Relaxed structures from a DFT study of the hcp Ru(0001) / 12.3 H atoms per nm² / hcp Ru(0001) junction

They can include metastable forms and reference structures, such as a clean host or a free molecule. Learned potentials proposed many of the starting structures, and made any amorphous part.

The stack (H7Ru90), relaxed in r2SCAN under constraints:
97
Lattice="8.113 0 0 -4.0565 7.0261 0 0 0 33" pbc="T T F"
Ru 0 1.561 6.5
Ru 2.704 1.561 6.5
Ru 5.409 1.561 6.5
Ru -1.352 3.903 6.5
Ru 1.352 3.903 6.5
Ru 4.057 3.903 6.5
Ru -2.704 6.245 6.5
Ru 0 6.245 6.5
Ru 2.704 6.245 6.5
Ru 0 0 8.631
Ru 2.704 0 8.631
Ru 5.409 0 8.631
Ru -1.352 2.342 8.631
Ru 1.352 2.342 8.631
Ru 4.057 2.342 8.631
Ru -2.704 4.684 8.631
Ru 0 4.684 8.631
Ru 2.704 4.684 8.631
Ru 0 1.565 10.749
Ru 2.701 1.563 10.749
Ru 5.412 1.563 10.748
Ru -1.349 3.902 10.749
Ru 1.349 3.901 10.749
Ru 4.056 3.901 10.748
Ru -2.702 6.247 10.748
Ru 0 6.242 10.747
Ru 2.702 6.247 10.747
Ru 0 0.029 12.886
Ru -1.348 2.344 12.908
Ru 1.348 2.344 12.91
Ru 4.056 2.362 12.884
Ru -2.681 4.672 12.884
Ru 0.001 4.682 12.907
Ru 2.679 4.672 12.885
Ru -1.369 7.017 12.882
Ru 1.369 7.017 12.882
H 4.057 0.781 13.967
H 4.055 5.466 13.966
Ru -0.001 1.538 15.039
Ru -1.365 3.911 15.032
Ru 1.367 3.913 15.035
Ru 2.685 1.566 15.077
Ru 5.429 1.563 15.08
Ru 4.053 3.88 15.077
Ru 0.004 6.226 15.082
Ru -2.686 6.262 15.081
Ru 2.682 6.261 15.086
H -0.005 3.131 16.144
Ru -0.006 0.025 17.207
Ru 2.711 0.021 17.203
Ru 1.35 2.311 17.232
Ru 4.058 2.306 17.184
Ru 6.762 2.302 17.229
Ru -2.701 4.689 17.159
Ru 0.027 4.706 17.225
Ru 2.678 4.704 17.183
Ru 1.353 7.025 17.223
H 2.71 3.129 18.325
H 5.405 3.13 18.332
H -1.36 5.461 18.34
H 4.059 5.459 18.321
Ru 2.699 1.533 19.424
Ru 5.414 1.526 19.42
Ru -0.001 1.553 19.403
Ru -1.322 3.883 19.447
Ru 1.331 3.909 19.426
Ru -2.706 6.279 19.446
Ru 0.025 6.26 19.417
Ru 2.681 6.264 19.419
Ru 4.049 3.898 19.472
Ru -0.003 0.005 21.57
Ru 2.706 0.003 21.57
Ru -1.347 2.334 21.57
Ru 1.347 2.337 21.567
Ru 4.056 2.332 21.572
Ru -2.702 4.684 21.576
Ru 0.005 4.681 21.571
Ru 2.698 4.685 21.573
Ru 1.353 7.025 21.569
Ru 0 1.56 23.686
Ru 2.704 1.56 23.686
Ru 5.409 1.56 23.686
Ru -1.352 3.902 23.686
Ru 1.352 3.902 23.686
Ru 4.056 3.902 23.686
Ru -2.704 6.244 23.686
Ru 0 6.244 23.686
Ru 2.704 6.244 23.686
Ru 1.352 2.341 25.817
Ru 4.056 2.341 25.817
Ru 6.761 2.341 25.817
Ru 0 4.683 25.817
Ru 2.704 4.683 25.817
Ru 5.409 4.683 25.817
Ru -1.352 7.025 25.817
Ru 1.352 7.025 25.817
Ru 4.056 7.025 25.817

The stack (H7Ru90), relaxed in r2SCAN under constraints:
97
Lattice="8.113 0 0 -4.0565 7.0261 0 0 0 33" pbc="T T F"
Ru 0 1.561 6.5
Ru 2.704 1.561 6.5
Ru 5.409 1.561 6.5
Ru -1.352 3.903 6.5
Ru 1.352 3.903 6.5
Ru 4.057 3.903 6.5
Ru -2.704 6.245 6.5
Ru 0 6.245 6.5
Ru 2.704 6.245 6.5
Ru 0 0 8.631
Ru 2.704 0 8.631
Ru 5.409 0 8.631
Ru -1.352 2.342 8.631
Ru 1.352 2.342 8.631
Ru 4.057 2.342 8.631
Ru -2.704 4.684 8.631
Ru 0 4.684 8.631
Ru 2.704 4.684 8.631
Ru 0 1.562 10.755
Ru 2.704 1.561 10.756
Ru 5.408 1.562 10.755
Ru -1.352 3.904 10.756
Ru 1.352 3.904 10.756
Ru 4.057 3.904 10.756
Ru -2.704 6.245 10.756
Ru -0.001 6.245 10.756
Ru 2.704 6.244 10.755
Ru -1.352 2.346 12.89
Ru 1.356 2.345 12.891
Ru 4.052 2.345 12.891
Ru -2.703 4.686 12.895
Ru -0.002 4.686 12.895
Ru 2.704 4.68 12.891
Ru -4.053 7.025 12.89
Ru -1.352 7.024 12.895
Ru 1.349 7.025 12.89
Ru 0.006 1.565 15.002
Ru 2.704 1.581 15.024
Ru 5.402 1.565 15.002
Ru -1.353 3.931 15.02
Ru 1.369 3.893 15.025
Ru 4.039 3.893 15.025
Ru -2.68 6.231 15.021
Ru -0.025 6.231 15.021
Ru 2.704 6.238 15.001
H 1.353 0.78 16.168
H 4.055 0.78 16.168
H 6.761 0.781 16.168
H 0 3.123 16.168
H 5.409 3.123 16.168
H 1.352 5.464 16.168
H 4.057 5.464 16.168
Ru -1.352 2.349 17.335
Ru 1.377 2.357 17.315
Ru 4.031 2.357 17.314
Ru -2.687 4.694 17.311
Ru -0.018 4.694 17.311
Ru 2.704 4.656 17.315
Ru -4.051 7.023 17.334
Ru -1.352 7.007 17.312
Ru 1.346 7.023 17.334
Ru 0.003 1.563 19.446
Ru 2.704 1.564 19.441
Ru 5.405 1.563 19.446
Ru -1.353 3.908 19.445
Ru 1.353 3.902 19.441
Ru 4.054 3.902 19.441
Ru -2.701 6.243 19.445
Ru -0.004 6.243 19.445
Ru 2.704 6.242 19.446
Ru 0 0 21.581
Ru 2.704 0.001 21.581
Ru 5.408 0 21.581
Ru -1.353 2.343 21.581
Ru 1.352 2.342 21.581
Ru 4.055 2.342 21.581
Ru 0 4.684 21.581
Ru 2.704 4.684 21.581
Ru 5.408 4.684 21.581
Ru -0.001 1.561 23.705
Ru 2.704 1.561 23.705
Ru 5.408 1.561 23.705
Ru -1.353 3.903 23.705
Ru 1.352 3.903 23.705
Ru 4.056 3.903 23.705
Ru -2.705 6.245 23.705
Ru -0.001 6.245 23.705
Ru 2.704 6.245 23.705
Ru -0.001 0 25.836
Ru 2.704 0 25.836
Ru 5.408 0 25.836
Ru -1.353 2.342 25.836
Ru 1.352 2.342 25.836
Ru 4.056 2.342 25.836
Ru -2.705 4.684 25.836
Ru -0.001 4.684 25.836
Ru 2.704 4.684 25.836

The stack (H7Ru90), relaxed in r2SCAN under constraints:
97
Lattice="8.113 0 0 -4.0565 7.0261 0 0 0 33" pbc="T T F"
Ru 0 1.561 6.5
Ru 2.704 1.561 6.5
Ru 5.409 1.561 6.5
Ru -1.352 3.903 6.5
Ru 1.352 3.903 6.5
Ru 4.057 3.903 6.5
Ru -2.704 6.245 6.5
Ru 0 6.245 6.5
Ru 2.704 6.245 6.5
Ru 0 0 8.631
Ru 2.704 0 8.631
Ru 5.409 0 8.631
Ru -1.352 2.342 8.631
Ru 1.352 2.342 8.631
Ru 4.057 2.342 8.631
Ru -2.704 4.684 8.631
Ru 0 4.684 8.631
Ru 2.704 4.684 8.631
Ru -0.001 1.562 10.756
Ru 2.703 1.562 10.755
Ru 5.41 1.562 10.756
Ru -1.352 3.902 10.756
Ru 1.352 3.903 10.755
Ru 4.056 3.903 10.755
Ru -2.705 6.246 10.755
Ru 0.001 6.245 10.756
Ru 2.704 6.246 10.755
Ru 2.703 0.001 12.887
Ru 5.413 0.003 12.892
Ru 8.108 0.006 12.894
Ru -1.348 2.34 12.896
Ru 1.345 2.344 12.894
Ru 4.059 2.342 12.89
Ru -2.703 4.683 12.89
Ru 0 4.679 12.892
Ru 2.701 4.686 12.894
Ru -0.025 1.575 15.046
Ru 2.697 1.567 15.001
Ru 5.44 1.551 15.026
Ru -1.328 3.881 15.026
Ru 1.328 3.888 15.022
Ru 4.055 3.904 14.997
Ru -2.713 6.249 15.002
Ru 0.007 6.241 15.006
Ru 2.705 6.273 15.021
H 1.354 0.779 16.169
H 4.056 0.78 16.161
H 2.705 3.123 16.175
H 5.407 3.124 16.166
H -1.352 5.466 16.161
H 1.352 5.465 16.168
H 4.056 5.464 16.175
Ru 5.433 0.015 17.313
Ru 8.089 0.022 17.31
Ru -1.327 2.329 17.289
Ru 4.064 2.337 17.334
Ru 1.321 2.352 17.309
Ru -2.696 4.68 17.334
Ru -0.001 4.657 17.314
Ru 2.697 4.688 17.33
Ru -1.35 7.025 17.339
Ru -0.004 1.564 19.44
Ru 2.702 1.562 19.445
Ru 5.416 1.559 19.441
Ru -1.347 3.897 19.441
Ru 1.347 3.9 19.444
Ru 4.057 3.902 19.449
Ru -2.706 6.247 19.445
Ru 0.003 6.243 19.442
Ru 2.704 6.251 19.444
Ru 0 0.001 21.58
Ru 2.704 0 21.581
Ru 5.409 0 21.58
Ru -1.352 2.341 21.58
Ru 1.351 2.342 21.58
Ru 4.057 2.341 21.581
Ru -2.703 4.684 21.581
Ru 0 4.683 21.58
Ru 2.704 4.684 21.58
Ru 0 1.561 23.705
Ru 2.704 1.561 23.705
Ru 5.409 1.561 23.705
Ru -1.352 3.903 23.705
Ru 1.352 3.903 23.705
Ru 4.056 3.903 23.705
Ru -2.704 6.245 23.705
Ru 0 6.245 23.705
Ru 2.704 6.245 23.705
Ru 0 0 25.836
Ru 2.704 0 25.836
Ru 5.409 0 25.836
Ru -1.352 2.342 25.836
Ru 1.352 2.342 25.836
Ru 4.056 2.342 25.836
Ru -2.704 4.684 25.836
Ru 0 4.684 25.836
Ru 2.704 4.684 25.836

The stack (H7Ru90), relaxed in r2SCAN under constraints:
97
Lattice="8.113 0 0 -4.0565 7.0261 0 0 0 33" pbc="T T F"
Ru 0 1.561 6.5
Ru 2.704 1.561 6.5
Ru 5.409 1.561 6.5
Ru -1.352 3.903 6.5
Ru 1.352 3.903 6.5
Ru 4.057 3.903 6.5
Ru -2.704 6.245 6.5
Ru 0 6.245 6.5
Ru 2.704 6.245 6.5
Ru 0 0 8.631
Ru 2.704 0 8.631
Ru 5.409 0 8.631
Ru -1.352 2.342 8.631
Ru 1.352 2.342 8.631
Ru 4.057 2.342 8.631
Ru -2.704 4.684 8.631
Ru 0 4.684 8.631
Ru 2.704 4.684 8.631
Ru -0.003 1.562 10.75
Ru 2.7 1.559 10.747
Ru 5.416 1.563 10.746
Ru 1.345 3.906 10.749
Ru 4.061 3.909 10.747
Ru -2.705 6.243 10.749
Ru -0.001 6.239 10.749
Ru 2.706 6.247 10.748
Ru -1.35 3.904 10.75
Ru -0.002 0.006 12.911
Ru -1.345 2.347 12.912
Ru 1.317 2.333 12.886
Ru 4.083 2.354 12.858
Ru -2.692 4.686 12.906
Ru -0.008 4.68 12.908
Ru 2.701 4.712 12.886
Ru -1.375 7.004 12.879
Ru 1.375 7.014 12.885
H 4.056 0.782 13.959
H 2.698 3.119 13.965
Ru -2.68 6.253 15.035
Ru 2.678 6.267 15.038
Ru 2.688 1.543 15.1
Ru -0.012 1.565 15.056
Ru 5.439 1.567 15.087
Ru -1.348 3.901 15.059
Ru 1.318 3.918 15.074
Ru 4.089 3.89 15.06
Ru 0.001 6.219 15.082
H 4.063 5.467 16.089
Ru 5.4 0.006 17.231
Ru 8.084 0.028 17.203
Ru 1.346 2.341 17.167
Ru 4.091 2.318 17.207
Ru 6.732 2.332 17.203
Ru -2.658 4.66 17.22
Ru -0.009 4.714 17.205
Ru 2.666 4.698 17.206
Ru -1.319 7.007 17.206
H 1.354 0.781 18.331
H 0.001 3.121 18.333
H 2.705 3.119 18.323
H 4.054 5.466 18.383
Ru 2.737 1.542 19.442
Ru 5.406 1.553 19.396
Ru -1.37 3.912 19.418
Ru 1.342 3.936 19.449
Ru 4.08 3.884 19.442
Ru -2.677 6.234 19.443
Ru 0.005 6.25 19.394
Ru 2.664 6.268 19.429
Ru -0.035 1.552 19.45
Ru 5.404 0.002 21.568
Ru 8.106 0 21.572
Ru 1.35 2.342 21.571
Ru 4.062 2.336 21.572
Ru 6.753 2.339 21.569
Ru -2.7 4.681 21.574
Ru -0.003 4.689 21.568
Ru 2.7 4.688 21.572
Ru -1.345 7.022 21.572
Ru -0.001 1.561 23.686
Ru 2.703 1.561 23.686
Ru 5.407 1.561 23.686
Ru -1.354 3.903 23.686
Ru 1.351 3.903 23.686
Ru 4.055 3.903 23.686
Ru -2.706 6.245 23.686
Ru -0.001 6.245 23.686
Ru 2.703 6.245 23.686
Ru 2.703 0 25.817
Ru 5.407 0 25.817
Ru 8.112 0 25.817
Ru 1.351 2.342 25.817
Ru 4.055 2.342 25.817
Ru 6.76 2.342 25.817
Ru -0.001 4.684 25.817
Ru 2.703 4.684 25.817
Ru 5.407 4.684 25.817

The stack (H7Ru90), relaxed in r2SCAN under constraints:
97
Lattice="8.113 0 0 -4.0565 7.0261 0 0 0 33" pbc="T T F"
Ru 0 1.561 6.5
Ru 2.704 1.561 6.5
Ru 5.409 1.561 6.5
Ru -1.352 3.903 6.5
Ru 1.352 3.903 6.5
Ru 4.057 3.903 6.5
Ru -2.704 6.245 6.5
Ru 0 6.245 6.5
Ru 2.704 6.245 6.5
Ru 0 0 8.631
Ru 2.704 0 8.631
Ru 5.409 0 8.631
Ru -1.352 2.342 8.631
Ru 1.352 2.342 8.631
Ru 4.057 2.342 8.631
Ru -2.704 4.684 8.631
Ru 0 4.684 8.631
Ru 2.704 4.684 8.631
Ru -0.005 1.559 10.747
Ru 2.712 1.563 10.748
Ru 5.406 1.562 10.749
Ru -1.359 3.906 10.749
Ru 1.356 3.909 10.746
Ru 0.002 6.247 10.749
Ru 4.059 3.905 10.751
Ru -2.706 6.239 10.752
Ru 2.703 6.244 10.75
Ru 5.409 0.007 12.913
Ru 4.069 2.346 12.907
Ru 6.726 2.333 12.882
Ru 1.376 2.354 12.856
Ru -0.006 4.713 12.884
Ru 2.715 4.691 12.906
Ru 5.405 4.68 12.905
Ru -1.329 7.012 12.886
Ru 4.031 7.005 12.883
H 1.345 0.783 13.976
H -0.01 3.115 13.965
Ru 1.354 3.914 15.045
Ru 4.089 3.915 15.039
Ru -0.019 6.256 15.044
Ru 2.725 6.257 15.038
Ru -0.031 1.549 15.107
Ru 2.739 1.546 15.068
Ru 5.409 1.569 15.06
Ru -1.382 3.916 15.089
Ru -2.704 6.21 15.085
H 2.704 3.128 16.151
H 1.351 5.454 16.159
Ru 5.408 0.005 17.21
Ru -1.36 2.378 17.209
Ru 1.327 2.36 17.239
Ru 4.089 2.367 17.23
Ru -2.7 4.681 17.237
Ru -1.355 6.99 17.196
Ru 4.06 6.997 17.197
Ru -0.032 4.672 17.264
Ru 2.731 4.692 17.285
H 1.356 0.773 18.334
H 4.046 0.775 18.336
H 6.766 0.779 18.336
Ru -0.002 1.587 19.448
Ru 2.704 1.585 19.45
Ru -1.356 3.909 19.401
Ru 1.348 3.907 19.405
Ru 4.064 3.91 19.405
Ru -2.703 6.206 19.429
Ru -0.005 6.208 19.435
Ru 2.707 6.21 19.436
Ru 5.41 1.59 19.45
Ru -1.353 2.349 21.569
Ru 1.351 2.348 21.571
Ru 4.057 2.348 21.571
Ru -0.001 4.681 21.568
Ru 2.704 4.682 21.567
Ru 5.408 4.681 21.567
Ru -1.353 7.018 21.571
Ru 1.351 7.018 21.569
Ru 4.057 7.018 21.569
Ru -0.001 1.56 23.686
Ru 2.704 1.56 23.686
Ru 5.408 1.56 23.686
Ru -1.353 3.902 23.686
Ru 1.352 3.902 23.686
Ru 4.056 3.902 23.686
Ru -2.705 6.244 23.686
Ru -0.001 6.244 23.686
Ru 2.704 6.244 23.686
Ru 1.352 2.341 25.817
Ru 4.056 2.341 25.817
Ru 6.76 2.341 25.817
Ru -0.001 4.683 25.817
Ru 2.704 4.683 25.817
Ru 5.408 4.683 25.817
Ru -1.353 7.025 25.817
Ru 1.352 7.025 25.817
Ru 4.056 7.025 25.817

The stack (H7Ru90), relaxed in r2SCAN under constraints:
97
Lattice="8.113 0 0 -4.0565 7.0261 0 0 0 33" pbc="T T F"
Ru 0 1.561 6.5
Ru 2.704 1.561 6.5
Ru 5.409 1.561 6.5
Ru -1.352 3.903 6.5
Ru 1.352 3.903 6.5
Ru 4.057 3.903 6.5
Ru -2.704 6.245 6.5
Ru 0 6.245 6.5
Ru 2.704 6.245 6.5
Ru 0 0 8.631
Ru 2.704 0 8.631
Ru 5.409 0 8.631
Ru -1.352 2.342 8.631
Ru 1.352 2.342 8.631
Ru 4.057 2.342 8.631
Ru -2.704 4.684 8.631
Ru 0 4.684 8.631
Ru 2.704 4.684 8.631
Ru -0.005 1.565 10.747
Ru 2.703 1.566 10.747
Ru 5.414 1.565 10.75
Ru -2.708 6.239 10.748
Ru 0.002 6.239 10.749
Ru 2.704 6.243 10.748
Ru -1.352 3.902 10.753
Ru 1.351 3.905 10.75
Ru 4.058 3.906 10.751
Ru -1.347 2.347 12.904
Ru 1.34 2.374 12.881
Ru 4.064 2.373 12.881
Ru -2.703 4.684 12.906
Ru 0 4.679 12.905
Ru 2.702 4.692 12.91
Ru -1.354 6.996 12.861
Ru 1.379 7.01 12.886
Ru 4.031 7.013 12.888
H 1.347 0.782 13.966
H 4.054 0.779 13.969
Ru -1.33 3.911 15.039
Ru 1.328 3.919 15.042
Ru 4.056 3.939 15.02
Ru 5.446 1.544 15.059
Ru -0.024 1.567 15.089
Ru 2.693 1.557 15.084
Ru -2.717 6.221 15.089
Ru 0.007 6.212 15.088
Ru 2.71 6.245 15.068
H 2.694 3.129 16.158
H 5.414 3.121 16.151
Ru 2.671 0.004 17.194
Ru 5.445 0.006 17.188
Ru 8.109 0.004 17.231
Ru 0 4.653 17.189
Ru 2.724 4.706 17.239
Ru 5.388 4.703 17.241
Ru -1.321 2.324 17.257
Ru 1.318 2.327 17.258
Ru 4.058 2.348 17.268
H 4.057 0.761 18.332
H -1.341 5.463 18.34
H 1.34 5.465 18.335
Ru -0.001 1.556 19.4
Ru 2.676 1.576 19.429
Ru 5.437 1.576 19.429
Ru -1.356 3.871 19.425
Ru 1.355 3.872 19.427
Ru 4.056 3.908 19.414
Ru -2.736 6.255 19.428
Ru 2.735 6.256 19.429
Ru 0 6.242 19.474
Ru 2.696 0.001 21.572
Ru 5.416 0.001 21.573
Ru -1.351 2.34 21.568
Ru 1.35 2.339 21.567
Ru 4.056 2.346 21.565
Ru 0 4.673 21.574
Ru 2.708 4.68 21.568
Ru 5.403 4.679 21.567
Ru 4.056 7.025 21.568
Ru -0.001 1.56 23.686
Ru 2.704 1.56 23.686
Ru 5.408 1.56 23.686
Ru -1.353 3.902 23.686
Ru 1.351 3.902 23.686
Ru 4.056 3.902 23.686
Ru -2.705 6.244 23.686
Ru -0.001 6.244 23.686
Ru 2.704 6.244 23.686
Ru 1.351 2.34 25.817
Ru 4.056 2.34 25.817
Ru 6.76 2.34 25.817
Ru -0.001 4.682 25.817
Ru 2.704 4.682 25.817
Ru 5.408 4.682 25.817
Ru -1.353 7.024 25.817
Ru 1.351 7.024 25.817
Ru 4.056 7.024 25.817

The stack (H7Ru90), relaxed in r2SCAN under constraints:
97
Lattice="8.113 0 0 -4.0565 7.0261 0 0 0 33" pbc="T T F"
Ru 0 1.561 6.5
Ru 2.704 1.561 6.5
Ru 5.409 1.561 6.5
Ru -1.352 3.903 6.5
Ru 1.352 3.903 6.5
Ru 4.057 3.903 6.5
Ru -2.704 6.245 6.5
Ru 0 6.245 6.5
Ru 2.704 6.245 6.5
Ru 0 0 8.631
Ru 2.704 0 8.631
Ru 5.409 0 8.631
Ru -1.352 2.342 8.631
Ru 1.352 2.342 8.631
Ru 4.057 2.342 8.631
Ru -2.704 4.684 8.631
Ru 0 4.684 8.631
Ru 2.704 4.684 8.631
Ru 0 1.566 10.749
Ru 2.7 1.563 10.749
Ru 5.413 1.563 10.749
Ru -1.348 3.902 10.75
Ru 1.348 3.901 10.75
Ru 4.055 3.901 10.748
Ru -2.702 6.248 10.746
Ru 0 6.242 10.748
Ru 2.702 6.247 10.747
Ru 0.001 0.033 12.888
Ru -1.339 2.344 12.907
Ru 1.344 2.345 12.913
Ru 4.053 2.36 12.88
Ru -2.679 4.675 12.885
Ru 0.004 4.678 12.906
Ru 2.674 4.672 12.885
Ru -1.373 7.017 12.882
Ru 1.37 7.013 12.879
H 4.049 0.778 13.967
H 4.059 5.474 13.96
Ru -1.312 3.911 15.032
Ru 5.439 1.536 15.058
Ru 0.005 1.564 15.061
Ru 2.671 1.566 15.079
Ru 1.341 3.9 15.06
Ru 4.023 3.894 15.052
Ru 0.005 6.218 15.086
Ru -2.685 6.271 15.08
Ru 2.681 6.259 15.086
H 5.417 3.126 16.087
Ru -0.006 0.033 17.204
Ru 2.708 0.023 17.202
Ru -1.307 2.31 17.228
Ru 1.325 2.329 17.206
Ru 4.038 2.293 17.207
Ru -2.694 4.71 17.182
Ru 0.03 4.676 17.201
Ru 2.663 4.703 17.183
Ru 1.355 7.017 17.225
H 2.703 3.127 18.323
H -1.347 5.462 18.337
H 4.052 5.461 18.319
H 5.407 3.125 18.384
Ru 2.694 1.534 19.42
Ru 5.417 1.521 19.418
Ru 0.002 1.557 19.399
Ru -1.316 3.884 19.447
Ru 1.327 3.909 19.422
Ru -2.705 6.283 19.444
Ru 0.026 6.256 19.412
Ru 2.678 6.264 19.418
Ru 4.044 3.899 19.473
Ru -0.003 0.005 21.567
Ru 2.706 0.003 21.568
Ru -1.346 2.334 21.568
Ru 1.347 2.337 21.565
Ru 4.055 2.332 21.571
Ru -2.702 4.684 21.574
Ru 0.005 4.681 21.572
Ru 2.696 4.686 21.573
Ru 1.353 7.024 21.57
Ru 0 1.56 23.685
Ru 2.704 1.56 23.685
Ru 5.408 1.56 23.685
Ru -1.352 3.902 23.685
Ru 1.352 3.902 23.685
Ru 4.056 3.902 23.685
Ru -2.705 6.244 23.685
Ru 0 6.244 23.685
Ru 2.704 6.244 23.685
Ru 1.352 2.341 25.816
Ru 4.056 2.341 25.816
Ru 6.761 2.341 25.816
Ru 0 4.683 25.816
Ru 2.704 4.683 25.816
Ru 5.408 4.683 25.816
Ru -1.352 7.025 25.816
Ru 1.352 7.025 25.816
Ru 4.056 7.025 25.816

The stack (H7Ru90), relaxed in r2SCAN under constraints:
97
Lattice="8.113 0 0 -4.0565 7.0261 0 0 0 33" pbc="T T F"
Ru 0 1.561 6.5
Ru 2.704 1.561 6.5
Ru 5.409 1.561 6.5
Ru -1.352 3.903 6.5
Ru 1.352 3.903 6.5
Ru 4.057 3.903 6.5
Ru -2.704 6.245 6.5
Ru 0 6.245 6.5
Ru 2.704 6.245 6.5
Ru 0 0 8.631
Ru 2.704 0 8.631
Ru 5.409 0 8.631
Ru -1.352 2.342 8.631
Ru 1.352 2.342 8.631
Ru 4.057 2.342 8.631
Ru -2.704 4.684 8.631
Ru 0 4.684 8.631
Ru 2.704 4.684 8.631
Ru 0.001 1.561 10.755
Ru 2.704 1.562 10.756
Ru 5.408 1.561 10.755
Ru -1.352 3.903 10.754
Ru 1.352 3.902 10.755
Ru 4.056 3.902 10.755
Ru -2.703 6.246 10.754
Ru -0.001 6.246 10.754
Ru 2.704 6.246 10.756
Ru 0.005 0.004 12.891
Ru 2.704 0.009 12.896
Ru 5.403 0.004 12.891
Ru 1.359 2.338 12.897
Ru 4.05 2.338 12.897
Ru 6.761 2.34 12.892
Ru 0.002 4.686 12.891
Ru 2.704 4.679 12.89
Ru 5.406 4.686 12.891
Ru 0.03 1.551 15.018
Ru 5.378 1.551 15.018
Ru -1.353 3.904 14.989
Ru 1.373 3.881 15.016
Ru 4.035 3.881 15.016
Ru 2.704 6.247 15.002
Ru -2.696 6.277 15.019
Ru -0.009 6.277 15.019
Ru 2.704 1.555 15.064
H 1.346 5.466 16.149
H 4.062 5.466 16.149
H 6.761 0.781 16.154
H -0.006 3.129 16.163
H 5.414 3.129 16.163
H -1.352 5.461 16.163
Ru 1.359 2.307 17.249
Ru 4.049 2.307 17.249
Ru 0.023 0.014 17.305
Ru 2.704 0.028 17.272
Ru 5.385 0.014 17.305
Ru 6.761 2.332 17.321
Ru -2.705 4.693 17.319
Ru 0 4.693 17.319
Ru 2.704 4.69 17.279
H 2.704 3.123 18.355
Ru 2.704 1.531 19.45
Ru 0 1.555 19.435
Ru 5.408 1.555 19.435
Ru -1.353 3.904 19.437
Ru -2.702 6.252 19.43
Ru -0.003 6.252 19.43
Ru 2.704 6.253 19.432
Ru 1.331 3.914 19.456
Ru 4.077 3.914 19.456
Ru -0.001 0.001 21.576
Ru 5.409 0.001 21.576
Ru 1.348 2.339 21.577
Ru 4.059 2.339 21.577
Ru 6.76 2.339 21.575
Ru -2.703 4.686 21.578
Ru -0.002 4.686 21.578
Ru 2.704 4.689 21.578
Ru -1.353 7.024 21.577
Ru -0.001 1.562 23.699
Ru 2.704 1.562 23.699
Ru 5.408 1.562 23.699
Ru -1.353 3.904 23.699
Ru 1.352 3.904 23.699
Ru 4.056 3.904 23.699
Ru -2.705 6.246 23.699
Ru -0.001 6.246 23.699
Ru 2.704 6.246 23.699
Ru -0.001 0 25.83
Ru 2.704 0 25.83
Ru 5.408 0 25.83
Ru -1.353 2.342 25.83
Ru 1.352 2.342 25.83
Ru 4.056 2.342 25.83
Ru -2.705 4.684 25.83
Ru -0.001 4.684 25.83
Ru 2.704 4.684 25.83

The stack (H7Ru90), relaxed in r2SCAN under constraints:
97
Lattice="8.113 0 0 -4.0565 7.0261 0 0 0 33" pbc="T T F"
Ru 0 1.561 6.5
Ru 2.704 1.561 6.5
Ru 5.409 1.561 6.5
Ru -1.352 3.903 6.5
Ru 1.352 3.903 6.5
Ru 4.057 3.903 6.5
Ru -2.704 6.245 6.5
Ru 0 6.245 6.5
Ru 2.704 6.245 6.5
Ru 0 0 8.631
Ru 2.704 0 8.631
Ru 5.409 0 8.631
Ru -1.352 2.342 8.631
Ru 1.352 2.342 8.631
Ru 4.057 2.342 8.631
Ru -2.704 4.684 8.631
Ru 0 4.684 8.631
Ru 2.704 4.684 8.631
Ru 0.001 1.56 10.754
Ru 2.703 1.559 10.754
Ru 5.409 1.563 10.752
Ru -1.354 3.902 10.753
Ru 1.351 3.899 10.753
Ru 4.059 3.903 10.752
Ru -2.705 6.247 10.755
Ru -0.004 6.248 10.753
Ru 2.708 6.249 10.753
Ru 0.002 0.004 12.899
Ru 5.41 0.026 12.878
Ru 1.348 2.335 12.894
Ru 4.06 2.34 12.896
Ru 6.761 2.34 12.9
Ru -2.701 4.687 12.897
Ru -0.025 4.674 12.876
Ru 2.725 4.675 12.874
Ru -1.357 7.024 12.895
H 1.356 5.472 13.974
Ru -0.024 1.545 15.024
Ru 5.433 1.547 15.031
Ru 2.702 1.552 15.003
Ru -1.354 3.922 15.034
Ru 4.063 3.906 15.012
Ru -2.688 6.236 15.028
Ru 1.344 3.903 15.054
Ru -0.021 6.233 15.081
Ru 2.705 6.276 15.077
H 1.352 0.781 16.176
H 4.058 0.79 16.172
H -0.009 3.119 16.173
H 2.711 3.121 16.172
H 5.408 3.123 16.165
H 4.062 5.458 16.175
Ru 8.091 0.007 17.309
Ru 1.346 2.345 17.333
Ru 4.064 2.339 17.336
Ru 6.758 2.322 17.313
Ru -2.678 4.697 17.316
Ru -0.004 4.711 17.292
Ru 2.682 4.704 17.313
Ru -1.347 6.995 17.314
Ru 1.369 7.012 17.288
Ru -0.005 1.558 19.439
Ru 2.705 1.557 19.441
Ru 5.412 1.555 19.439
Ru -1.35 3.906 19.435
Ru 1.349 3.909 19.437
Ru 4.057 3.906 19.439
Ru -2.703 6.242 19.436
Ru 0.002 6.24 19.432
Ru 2.7 6.246 19.435
Ru 1.351 2.342 21.575
Ru 4.057 2.342 21.576
Ru 6.76 2.342 21.576
Ru -2.704 4.684 21.576
Ru -0.001 4.684 21.575
Ru 2.703 4.685 21.575
Ru -1.352 7.025 21.575
Ru 1.351 7.025 21.575
Ru 4.056 7.025 21.574
Ru -0.001 1.561 23.699
Ru 2.704 1.561 23.699
Ru 5.408 1.561 23.699
Ru -1.353 3.903 23.699
Ru 1.352 3.903 23.699
Ru 4.056 3.903 23.699
Ru -2.705 6.245 23.699
Ru -0.001 6.245 23.699
Ru 2.704 6.245 23.699
Ru -0.001 0 25.83
Ru 2.704 0 25.83
Ru 5.408 0 25.83
Ru -1.353 2.342 25.83
Ru 1.352 2.342 25.83
Ru 4.056 2.342 25.83
Ru -2.705 4.684 25.83
Ru -0.001 4.684 25.83
Ru 2.704 4.684 25.83
